Relaxed surfaces of CuZn2AlS4 (I-4)

Miller indices refer to the conventional cell with roughly a = 5.4 Å, c = 10.7 Å. A slab's termination, or an adsorbate's site, needn't be the most stable one. Unless it was free, the lattice is the bulk crystal's, which may come from another functional.

A (100) slab with CO added as an adsorbate (8 Al, 1 C, 8 Cu, 1 O, 32 S and 16 Zn atoms), relaxed in r2SCAN with the first 36 atoms held:
66
Lattice="10.6633 0 0 0 10.6651 0 0 0 24.894" pbc="T T F"
S 3.876 9.068 5.51
S 9.207 9.068 5.51
S 1.308 1.472 5.682
S 6.64 1.472 5.682
Zn 2.684 10.585 6.557
Zn 8.015 10.585 6.557
Zn 5.089 8.602 7.201
Zn 10.421 8.602 7.201
Al 0.367 2.093 7.453
Al 5.699 2.093 7.453
Cu 2.647 5.314 7.997
Cu 7.979 5.314 7.997
S 3.898 1.302 8.435
S 9.23 1.302 8.435
S 1.439 9.39 8.49
S 6.77 9.39 8.49
S 1.18 3.897 8.567
S 6.512 3.897 8.567
S 4.073 6.782 8.551
S 9.405 6.782 8.551
Cu 0.017 0.06 9.691
Cu 5.349 0.06 9.691
Al 2.628 8.022 9.819
Al 7.96 8.022 9.819
Zn 2.737 2.669 9.92
Zn 8.069 2.669 9.92
Zn 5.284 5.361 9.956
Zn 10.615 5.361 9.956
S 4.003 9.352 11.068
S 9.334 9.352 11.068
S 1.259 1.347 11.2
S 6.59 1.347 11.2
S 1.407 6.68 11.194
S 6.739 6.68 11.194
S 3.995 4.02 11.326
S 9.326 4.02 11.326
Zn 2.679 0.005 12.444
Zn 8.065 0.038 12.438
Zn 5.259 8.001 12.473
Zn 10.581 8.009 12.47
Al 0.052 2.686 12.564
Al 5.366 2.687 12.573
Cu 2.661 5.407 12.69
Cu 7.965 5.372 12.698
S 9.391 1.341 13.835
S 3.916 1.438 13.835
S 6.83 9.231 13.826
S 1.343 9.337 13.844
S 6.574 4.02 13.918
S 1.241 4.063 13.881
S 9.42 6.621 13.938
S 4.07 6.679 13.967
Cu 5.347 10.637 14.379
Al 7.624 7.41 14.924
Al 2.251 7.527 14.884
Cu 0.092 0.066 15.125
Zn 8.335 3.151 15.077
Zn 2.916 3.271 15.17
Zn 5.327 5.227 15.829
Zn 10.651 5.255 15.789
S 6.701 6.782 16.703
S 1.313 6.866 16.652
S 9.492 3.683 16.806
C 0.14 0.161 16.949
S 4.083 3.757 16.886
O 0.182 0.198 18.076

A (100) slab (8 Al, 8 Cu, 32 S and 16 Zn atoms), relaxed in r2SCAN with the first 36 atoms held:
64
Lattice="10.6633 0 0 0 10.6651 0 0 0 24.894" pbc="T T F"
S 3.876 9.068 5.51
S 9.207 9.068 5.51
S 1.308 1.472 5.682
S 6.64 1.472 5.682
Zn 2.684 10.585 6.557
Zn 8.015 10.585 6.557
Zn 5.089 8.602 7.201
Zn 10.421 8.602 7.201
Al 0.367 2.093 7.453
Al 5.699 2.093 7.453
Cu 2.647 5.314 7.997
Cu 7.979 5.314 7.997
S 3.898 1.302 8.435
S 9.23 1.302 8.435
S 1.439 9.39 8.49
S 6.77 9.39 8.49
S 1.18 3.897 8.567
S 6.512 3.897 8.567
S 4.073 6.782 8.551
S 9.405 6.782 8.551
Cu 0.017 0.06 9.691
Cu 5.349 0.06 9.691
Al 2.628 8.022 9.819
Al 7.96 8.022 9.819
Zn 2.737 2.669 9.92
Zn 8.069 2.669 9.92
Zn 5.284 5.361 9.956
Zn 10.615 5.361 9.956
S 4.003 9.352 11.068
S 9.334 9.352 11.068
S 1.259 1.347 11.2
S 6.59 1.347 11.2
S 1.407 6.68 11.194
S 6.739 6.68 11.194
S 3.995 4.02 11.326
S 9.326 4.02 11.326
Zn 2.71 0.025 12.438
Zn 8.051 0.038 12.436
Zn 5.257 7.996 12.472
Zn 10.594 8 12.474
Al 0.04 2.693 12.577
Al 5.369 2.689 12.573
Cu 2.649 5.384 12.693
Cu 7.982 5.389 12.7
S 3.919 1.454 13.838
S 9.26 1.451 13.848
S 1.487 9.225 13.831
S 6.816 9.234 13.821
S 1.23 4.059 13.905
S 6.558 4.058 13.9
S 4.098 6.627 13.954
S 9.424 6.639 13.96
Cu 0.026 10.648 14.395
Cu 5.346 10.651 14.385
Al 7.625 7.433 14.943
Al 2.311 7.429 14.953
Zn 2.911 3.278 15.197
Zn 8.24 3.279 15.195
Zn 5.315 5.25 15.823
Zn 10.64 5.263 15.824
S 1.372 6.792 16.718
S 6.68 6.809 16.71
S 4.134 3.731 16.881
S 9.439 3.765 16.89

A (100) slab (8 Al, 8 Cu, 32 S and 16 Zn atoms), relaxed in HSE06+D4 with the first 36 atoms held:
64
Lattice="10.6633 0 0 0 10.6651 0 0 0 24.894" pbc="T T F"
S 3.876 9.068 5.51
S 9.207 9.068 5.51
S 1.308 1.472 5.682
S 6.64 1.472 5.682
Zn 2.684 10.585 6.557
Zn 8.015 10.585 6.557
Zn 5.089 8.602 7.201
Zn 10.421 8.602 7.201
Al 0.367 2.093 7.453
Al 5.699 2.093 7.453
Cu 2.647 5.314 7.997
Cu 7.979 5.314 7.997
S 3.898 1.302 8.435
S 9.23 1.302 8.435
S 1.439 9.39 8.49
S 6.77 9.39 8.49
S 1.18 3.897 8.567
S 6.512 3.897 8.567
S 4.073 6.782 8.551
S 9.405 6.782 8.551
Cu 0.017 0.06 9.691
Cu 5.349 0.06 9.691
Al 2.628 8.022 9.819
Al 7.96 8.022 9.819
Zn 2.737 2.669 9.92
Zn 8.069 2.669 9.92
Zn 5.284 5.361 9.956
Zn 10.615 5.361 9.956
S 4.003 9.352 11.068
S 9.334 9.352 11.068
S 1.259 1.347 11.2
S 6.59 1.347 11.2
S 1.407 6.68 11.194
S 6.739 6.68 11.194
S 3.995 4.02 11.326
S 9.326 4.02 11.326
Zn 2.711 0.025 12.425
Zn 8.043 0.025 12.425
Zn 5.259 7.997 12.457
Zn 10.59 7.997 12.457
Al 0.037 2.69 12.551
Al 5.368 2.69 12.551
Cu 2.651 5.38 12.674
Cu 7.983 5.38 12.674
S 3.929 1.454 13.806
S 9.261 1.454 13.806
S 1.484 9.226 13.806
S 6.816 9.226 13.806
S 1.208 4.055 13.873
S 6.54 4.055 13.873
S 4.102 6.638 13.943
S 9.434 6.638 13.943
Cu 0.021 10.652 14.441
Cu 5.353 10.652 14.441
Al 2.304 7.432 14.905
Al 7.636 7.432 14.905
Zn 2.898 3.259 15.149
Zn 8.23 3.259 15.149
Zn 5.298 5.26 15.79
Zn 10.63 5.26 15.79
S 1.371 6.799 16.669
S 6.703 6.799 16.669
S 4.119 3.727 16.842
S 9.45 3.727 16.842

A (100) slab with CO added as an adsorbate (8 Al, 1 C, 8 Cu, 1 O, 32 S and 16 Zn atoms), relaxed in HSE06+D4 with the first 36 atoms held:
66
Lattice="10.6633 0 0 0 10.6651 0 0 0 24.894" pbc="T T F"
S 3.876 9.068 5.51
S 9.207 9.068 5.51
S 1.308 1.472 5.682
S 6.64 1.472 5.682
Zn 2.684 10.585 6.557
Zn 8.015 10.585 6.557
Zn 5.089 8.602 7.201
Zn 10.421 8.602 7.201
Al 0.367 2.093 7.453
Al 5.699 2.093 7.453
Cu 2.647 5.314 7.997
Cu 7.979 5.314 7.997
S 3.898 1.302 8.435
S 9.23 1.302 8.435
S 1.439 9.39 8.49
S 6.77 9.39 8.49
S 1.18 3.897 8.567
S 6.512 3.897 8.567
S 4.073 6.782 8.551
S 9.405 6.782 8.551
Cu 0.017 0.06 9.691
Cu 5.349 0.06 9.691
Al 2.628 8.022 9.819
Al 7.96 8.022 9.819
Zn 2.737 2.669 9.92
Zn 8.069 2.669 9.92
Zn 5.284 5.361 9.956
Zn 10.615 5.361 9.956
S 4.003 9.352 11.068
S 9.334 9.352 11.068
S 1.259 1.347 11.2
S 6.59 1.347 11.2
S 1.407 6.68 11.194
S 6.739 6.68 11.194
S 3.995 4.02 11.326
S 9.326 4.02 11.326
Zn 2.678 0.004 12.429
Zn 8.062 0.033 12.425
Al 0.048 2.685 12.542
Al 5.365 2.686 12.55
Zn 5.26 7.999 12.456
Zn 10.582 8.009 12.456
Cu 2.665 5.398 12.67
Cu 7.964 5.361 12.675
S 3.921 1.442 13.8
S 9.383 1.352 13.8
S 6.826 9.23 13.807
S 1.351 9.33 13.823
S 6.549 4.021 13.893
S 1.216 4.065 13.853
S 9.423 6.625 13.922
S 4.073 6.685 13.955
Cu 5.354 10.65 14.432
Al 7.633 7.42 14.892
Al 2.253 7.528 14.852
Zn 8.312 3.145 15.044
Cu 0.096 0.078 15.094
Zn 2.902 3.253 15.121
Zn 5.302 5.243 15.786
Zn 10.636 5.258 15.755
S 1.315 6.871 16.615
S 6.715 6.779 16.661
S 9.489 3.668 16.769
S 4.064 3.758 16.843
C 0.158 0.217 16.956
O 0.208 0.272 18.073
